Relaxed structures: amorphous Ge25Ga15S60

A learned potential made each cell by melting and quenching, and set its density. DFT then relaxed only the atoms.

A cell of the glass (12 Ga, 20 Ge and 48 S atoms), relaxed in r2SCAN-D3:
80
Lattice="12.5794 0 0 0 12.5794 0 0 0 12.5794" pbc="T T T"
S 5.311 10.529 -0.001
Ge 7.971 1.083 0.231
S 1.096 2.933 0.192
S 9.18 2.808 0.77
S 1.936 8.954 0.762
S 5.563 3.74 0.921
Ga 4.091 5.515 0.974
Ge 2.905 1.799 1.144
S 11.116 9.433 1.308
Ge 11.622 1.06 1.473
S 12.016 5.912 1.55
Ga 7.617 4.293 1.58
S 5.275 7.343 1.694
S 8.546 6.335 1.836
S 1.072 12.342 1.808
S 6.415 0.669 1.886
Ge 0.52 10.223 1.944
Ge 9.647 11.018 1.861
Ge 0.759 4.181 1.988
Ga 5.903 10.958 2.08
S 7.885 9.737 2.567
S 2.784 4.665 2.718
Ge 10.328 5.791 3.002
S 10.415 12.464 3.244
S 12.133 2.677 3.331
S 7.806 3.695 3.834
S 4.532 10.921 3.895
Ga 6.911 1.639 3.982
Ge 3.388 8.784 3.996
Ge 3.046 0.488 4.236
S 0.982 9.86 4.155
Ge 10.156 3.622 4.308
S 10.273 7.496 4.533
Ga 8.356 8.88 4.685
S 4.868 1.906 4.887
S 1.022 6.373 4.88
Ga 12.36 8.17 5.245
S 6.584 7.604 5.283
S 8.047 0.532 5.546
S 2.002 3.335 5.774
S 9.49 10.264 5.994
Ge 9.503 2.047 6.255
S 3.6 9.022 6.553
S 2.746 12.542 6.596
Ge 1.002 5.059 6.672
Ge 5.198 0.431 6.838
S 11.237 0.965 6.967
Ge 5.668 8.352 7.16
S 11.556 4.636 7.441
S 0.07 9.054 7.376
Ga 2.625 2.111 7.509
S 8.279 3.399 7.621
Ga 2.023 8.029 7.995
Ge 8.715 9.683 7.958
S 9.302 7.458 8.247
S 6.545 10.115 8.193
S 4.769 2.333 8.267
S 2.256 5.862 8.311
Ga 11.828 2.575 8.454
S 5.629 6.704 8.745
Ga 11.146 8.694 9.188
S 1.328 2.142 9.363
S 10.025 10.637 9.407
Ge 8.64 3.064 9.793
Ga 7.735 6.871 9.881
S 2.941 9.103 9.857
Ge 2.383 12.487 9.86
S 10.631 2.416 10.373
S 7.123 1.404 10.691
Ga 4.265 7.329 10.701
Ge 4.941 2.81 10.759
S 7.854 4.843 10.847
S 12.267 7.775 10.857
S 0.482 11.449 10.872
Ge 1.146 9.393 11.271
S 3.084 5.654 11.539
S 7.857 8.29 11.595
S 3.695 0.923 11.679
Ge 5.74 8.352 12.314
S 9.095 11.799 12.426

A cell of the glass (12 Ga, 20 Ge and 48 S atoms), relaxed in r2SCAN-D3:
80
Lattice="12.5794 0 0 0 12.5794 0 0 0 12.5794" pbc="T T T"
Ga 10.68 5.631 0.027
S 3.572 5.04 0.541
S 6.684 7.306 0.495
S 0.31 1.038 0.573
S 12.405 9.769 0.569
S 8.675 10.635 0.726
Ga 5.55 0.36 0.974
S 3.676 1.688 1.009
Ge 10.88 1.944 1.187
S 10.08 7.459 1.367
S 10.876 4.119 1.677
S 7.065 1.693 2.017
S 5.418 10.91 1.974
Ge 1.751 1.166 2.264
Ge 11.883 8.439 2.367
Ge 3.161 10.158 2.415
Ge 5.088 3.166 2.461
S 1.015 7.112 2.749
S 10.389 0.849 3.058
S 1.173 3.041 3.244
Ge 8.292 12.529 3.177
S 2.163 12.024 3.562
S 10.964 9.908 3.774
S 7.432 8.468 3.93
S 4.102 8.669 4.173
S 4.433 1.93 4.503
S 6.786 4.849 4.642
S 10.4 6.639 4.748
Ga 2.15 7.492 4.721
S 3.354 5.437 4.823
Ge 9.466 8.604 4.836
Ga 2.601 3.246 4.934
S 5.689 11.242 5.528
S 10.351 3.631 5.606
Ge 5.997 9.042 5.624
S 7.611 1.255 5.716
Ga 6.067 2.94 5.678
Ga 8.837 5.331 5.665
S 0.822 8.431 6.208
Ge 5.189 5.915 6.291
Ge 9.527 1.993 6.722
S 10.777 0.166 6.772
S 1.673 2.743 6.915
S 9.301 9.493 6.884
Ge 0.516 5.086 7.086
Ge 6.873 12.061 7.287
S 1.511 11.761 7.459
S 5.363 3.845 7.626
Ge 7.601 8.186 7.602
S 8.077 6.036 7.688
Ga 1.969 8.443 8.113
S 4.786 0.674 8.215
Ga 3.461 2.687 8.261
S 4.064 9.394 8.317
S 2.386 6.203 8.51
Ge 3.448 11.503 8.545
S 9.086 2.215 8.878
Ge 10.322 0.348 8.967
S 11.967 4.423 8.954
Ge 0.833 11.521 9.561
S 0.349 9.247 9.705
S 7.359 8.642 9.8
S 9.267 11.238 9.842
Ga 1.182 5.025 10.087
S 12.152 0.62 10.177
S 5.4 5.856 10.282
S 2.721 3.218 10.353
S 2.715 11.878 10.651
S 9.227 5.536 10.846
Ge 7.356 6.707 11.031
S 6.28 12.508 11.449
Ge 4.761 3.748 11.587
Ga 8.569 12.326 11.736
Ga 1.129 8.354 11.789
S 9.499 1.773 12.046
S 0.408 6.168 11.959
S 3.329 8.733 12.022
Ge 10.156 9.13 12.114
Ga 4.516 6.844 12.271
Ge 6.29 10.057 12.421

A cell of the glass (12 Ga, 20 Ge and 48 S atoms), relaxed in r2SCAN-D3:
80
Lattice="12.5794 0 0 0 12.5794 0 0 0 12.5794" pbc="T T T"
S 1.356 4.427 0.04
S 10.48 5.907 0.115
S 7.195 3.935 0.233
Ga 9.3 10.139 0.444
S 6.999 10.166 0.635
Ge 9.259 0.771 0.678
S 10.674 2.618 0.84
S 4.574 1.46 1.048
S 0.516 8.592 1.18
Ga 9.176 4.318 1.305
Ge 2.807 8.314 1.366
S 10.409 11.702 1.588
Ge 6.313 2.675 1.807
S 6.379 6.894 1.812
Ge 11.673 6.968 1.796
Ga 1.464 4.533 2.266
S 9.853 8.233 2.262
S 7.894 1.213 2.428
S 3.205 6.253 2.395
S 2.209 11.837 2.653
Ge 3.385 1.145 2.902
Ge 3.726 10.145 3.039
S 5.542 3.99 3.412
S 8.85 4.985 3.421
S 12.324 5.58 3.352
Ge 6.704 8.324 3.432
S 1.977 2.725 3.55
S 11.2 2.149 4.314
Ge 6.26 11.391 4.291
Ge 3.512 7.103 4.536
Ge 9.195 8.241 4.465
S 2.484 9.044 4.625
S 4.659 0.674 4.745
Ge 9.476 3.422 4.831
S 5.657 7.117 5.024
Ga 5.908 2.639 5.112
S 10.392 9.964 5.229
S 7.97 2.125 5.781
S 2.589 5.657 5.942
S 5.958 10.297 6.198
Ga 11.839 2.095 6.445
S 10.29 4.819 6.522
Ge 8.396 6.486 6.508
S 1.283 2.751 6.872
S 0.034 7.512 6.891
S 4.785 3.111 7.113
Ge 10.926 8.952 7.162
Ge 4.038 5.195 7.57
S 9.127 8.01 8.043
Ga 5.52 11.583 8.006
S 3.436 12.501 7.959
S 10.496 1.434 8.066
S 7.239 0.396 8.224
S 5.594 6.614 8.205
S 3.087 8.976 8.254
Ga 9.949 3.547 8.452
S 12.052 10.438 8.453
Ge 0.957 8.646 8.58
Ga 6.299 2.292 8.722
Ga 1.059 3.183 9.032
S 7.834 3.857 9.412
S 2.729 4.902 9.403
S 11.753 4.422 9.727
S 6.05 10.163 9.781
Ge 3.121 0.523 10.022
Ge 6.213 5.502 10.082
Ga 3.859 9.665 10.273
S 1.215 1.49 10.488
S 4.868 2.083 10.531
S 0.599 7.905 10.583
S 7.55 7.053 10.908
S 8.583 0.34 11.248
Ge 12.135 9.965 11.159
Ge 4.182 4.289 11.268
S 10.024 9.051 11.3
S 3.088 11.421 11.485
Ge 6.345 11.921 11.556
S 3.998 7.93 11.894
Ga 11.823 4.159 11.999
Ga 6.306 8.068 12.478

A cell of the glass (12 Ga, 20 Ge and 48 S atoms), relaxed in r2SCAN-D3:
80
Lattice="12.5794 0 0 0 12.5794 0 0 0 12.5794" pbc="T T T"
Ge 4.901 9.503 0.211
S 6.597 4.351 0.327
S 1.275 10.948 0.317
S 11.356 4.294 0.536
Ge 7.478 2.348 0.671
S 9.076 6.693 0.813
S 3.74 2.406 0.956
Ga 8.637 8.964 1.004
S 0.357 7.447 1.093
Ga 12.221 9.655 1.164
Ga 11.162 6.271 1.76
Ge 12.382 2.673 1.882
S 3.544 6.038 1.915
Ge 7.408 5.646 2.045
S 7.009 0.881 2.112
S 5.138 9.122 2.443
Ga 4.832 1.421 2.587
Ga 3.121 3.805 2.586
S 10.974 1.325 2.828
Ge 2.067 8.097 2.843
Ge 5.331 6.892 2.924
S 8.368 9.362 3.178
S 0.99 3.783 3.352
S 8.243 4.2 3.434
S 12.075 10.144 3.357
S 3.806 12.186 3.541
S 10.984 6.685 3.988
Ge 10.372 8.926 4.063
S 4.488 2.95 4.309
S 1.561 7.052 4.788
Ge 5.554 11.093 4.793
S 8.61 0.556 5.08
Ga 10.518 1.811 5.089
Ga 9.408 5.26 5.092
S 5.401 6.632 5.105
Ge 3.216 1.168 5.375
Ga 3.425 7.45 5.909
S 10.765 3.796 6.013
S 3.836 9.828 5.994
S 10.145 9.635 6.161
S 8.308 6.603 6.504
S 12.084 0.79 6.631
S 5.2 0.178 6.714
Ga 7.412 1.329 6.764
S 6.848 3.475 6.793
S 11.889 6.693 7.392
Ge 9.958 7.736 7.371
S 0.8 10.367 7.571
S 3.441 3.586 7.802
Ge 4.45 10.82 7.956
Ge 10.687 12.017 8.087
S 2.77 7.119 8.198
Ga 0.733 8.2 8.205
Ge 5.532 3.801 8.527
S 8.507 0.648 8.63
Ga 0.272 1.502 8.713
S 6.197 9.927 8.86
S 2.4 0.791 9.109
Ga 2.276 4.944 9.139
Ge 2.252 11.174 9.072
S 0.097 3.805 9.32
S 5.712 5.812 9.362
S 9.274 8.156 9.464
S 9.102 4.301 9.595
S 11.521 0.345 10.05
Ge 8.168 2.386 9.999
Ge 10.861 9.77 10.139
S 5.937 2.278 10.173
Ge 7.711 5.941 10.538
S 0.266 8.285 10.501
Ge 6.801 11.172 10.84
Ge 1.898 9.779 11.137
S 2.336 5.06 11.421
Ge 0.575 3.761 11.552
S 3.444 8.227 11.723
S 9.018 1.571 11.956
S 6.949 8.929 11.998
S 4.742 11.565 12.108
S 10.296 10.111 12.547
S 0.647 1.791 12.558

A cell of the glass (12 Ga, 20 Ge and 48 S atoms), relaxed in r2SCAN-D3:
80
Lattice="12.5794 0 0 0 12.5794 0 0 0 12.5794" pbc="T T T"
S 5.075 4.354 0.214
S 5.954 8.283 0.155
S 12.015 11.368 0.533
S 10.803 2.376 0.624
S 2.609 7.043 1.123
S 3.099 10.497 1.365
Ge 4.099 8.579 1.498
Ga 4.692 12.089 1.467
S 7.309 2.079 1.635
S 8.165 5.758 1.639
Ge 6.493 4.227 1.849
Ga 7.235 7.856 2.03
S 6.657 11.298 2.266
S 3.835 1.36 2.408
Ga 9.566 1.977 2.443
S 11.573 6.063 2.512
S 9.085 9.014 2.54
Ge 12.028 11.424 2.744
S 2.054 4.205 2.993
S 5.334 8.162 3.465
S 9.802 12.486 3.514
Ga 9.655 5.599 3.551
S 5.535 4.42 3.779
S 12.387 1.601 3.863
Ge 0.665 5.726 3.932
Ge 5.944 10.361 4.105
S 9.279 3.425 4.207
Ge 4.432 0.858 4.458
S 1.676 7.603 4.46
Ge 1.409 2.957 4.689
Ge 9.082 8.792 4.739
S 4.126 11.247 4.973
Ga 7.052 3.353 5.106
S 6.503 1.145 5.195
S 8.848 6.684 5.334
Ge 11.092 0.52 5.386
S 11.18 9.359 5.36
S 7.46 10.019 5.721
S 2.824 1.651 5.842
S 0.211 4.5 5.784
Ge 5.751 6.147 6.408
Ga 2.406 6.938 6.498
S 3.666 5.125 6.71
Ge 11.161 11.027 6.843
S 9.535 1.445 6.962
S 7.099 4.357 7.097
S 3.594 8.816 7.356
S 0.739 10.992 7.676
S 0.524 2.046 7.838
Ge 4.791 2.454 7.752
S 0.584 7.213 7.939
S 4.61 0.074 8.413
Ge 9.267 12.066 8.383
Ga 11.023 2.381 8.533
Ge 5.185 7.555 8.539
S 9.867 8.041 8.606
Ga 1.72 9.055 8.715
Ga 0.661 0.227 9.143
S 10.555 4.446 9.224
Ge 0.475 5.246 9.45
S 6.42 9.258 9.462
S 3.9 3.118 9.833
S 10.986 0.416 9.933
Ge 8.19 8.023 10.012
Ge 3.789 0.989 10.194
S 7.365 5.902 10.216
S 3.807 6.471 10.244
S 7.781 2.543 10.364
Ge 11.192 8.728 10.48
S 2.121 9.613 10.796
S 1.852 0.344 11.029
Ge 9.171 4.309 11.247
S 12.561 6.571 11.312
Ga 2.088 7.521 11.527
Ga 5.581 6.197 11.632
S 5.307 0.151 11.849
S 9.285 8.535 11.85
Ge 7.308 1.239 12.041
S 8.506 12.002 12.259
Ga 10.562 0.313 12.358

A cell of the glass (12 Ga, 20 Ge and 48 S atoms), relaxed in r2SCAN-D3:
80
Lattice="12.5794 0 0 0 12.5794 0 0 0 12.5794" pbc="T T T"
S 8.739 3.004 0.098
Ga 7.902 5.198 0.231
S 1.329 12.374 0.275
S 12.461 3.892 0.371
Ga 11.931 6.074 0.57
S 7.494 11.9 1.029
S 9.705 6.287 1.079
Ga 10.667 3.072 1.401
S 6.749 8.367 1.37
S 4.895 1.707 1.607
Ge 11.977 9.401 1.634
S 6.416 4.821 1.882
Ge 3.103 3.38 2.027
S 10.826 0.734 2.136
Ga 6.21 10.474 2.099
S 3.879 10.773 2.063
Ge 5.505 6.763 2.35
S 3.323 6.879 2.375
Ga 0.465 0.03 2.484
S 12.493 7.133 2.54
S 9.921 9.343 2.955
Ga 3.817 0.345 3.1
S 0.548 10.565 3.342
S 1.856 1.487 3.426
Ge 10.202 6.981 3.389
S 10.033 3.757 3.462
S 7.628 1.255 3.79
Ge 9.84 1.651 4.038
S 4.06 3.693 4.083
Ga 3.598 5.815 4.426
S 6.763 10.265 4.487
S 5.918 6.845 4.605
S 3.176 9.412 4.926
Ge 10.631 10.222 5.002
S 4.487 0.262 5.23
Ge 6.632 12.509 5.259
Ge 5.203 8.792 5.561
S 12.35 8.437 5.93
S 10.788 1.131 5.97
S 9.091 8.696 6.209
S 2.404 6.136 6.263
S 1.068 11.758 6.349
S 11.678 4.713 6.613
Ge 1.644 9.626 6.586
S 8.242 3.744 6.661
S 4.992 3.046 7.144
Ge 10.303 3.065 7.053
S 7.424 0.099 7.315
S 5.553 8.235 7.646
Ge 10.699 8.376 7.584
Ge 6.934 2.289 7.748
S 1.698 2.3 7.85
Ga 3.617 7.042 7.89
Ge 2.147 0.158 8.023
S 4.159 11.908 8.5
S 2.104 8.813 8.635
Ga 3.573 3.143 8.887
Ge 12.07 4.952 8.911
S 10.173 6.715 9.05
S 11.184 9.916 9.075
S 10.786 2.813 9.249
S 3.349 5.397 9.487
S 1.113 11.945 9.845
S 6.992 2.54 9.923
Ge 3.132 10.594 10.085
S 6.525 10.208 10.473
Ga 9.035 1.956 10.636
Ge 10.855 8.339 10.624
S 9.798 12.48 10.799
S 3.42 2.273 11.038
S 6.881 6.179 11.002
Ge 1.097 1.476 11.073
S 0.103 7.409 11.438
S 3.933 7.952 11.515
Ge 4.406 5.662 11.615
Ga 6.144 8.325 11.585
Ga 8.302 11.006 11.628
Ge 5.296 0.916 11.963
S 9.468 9.064 12.138
Ge 3.492 11.716 12.546
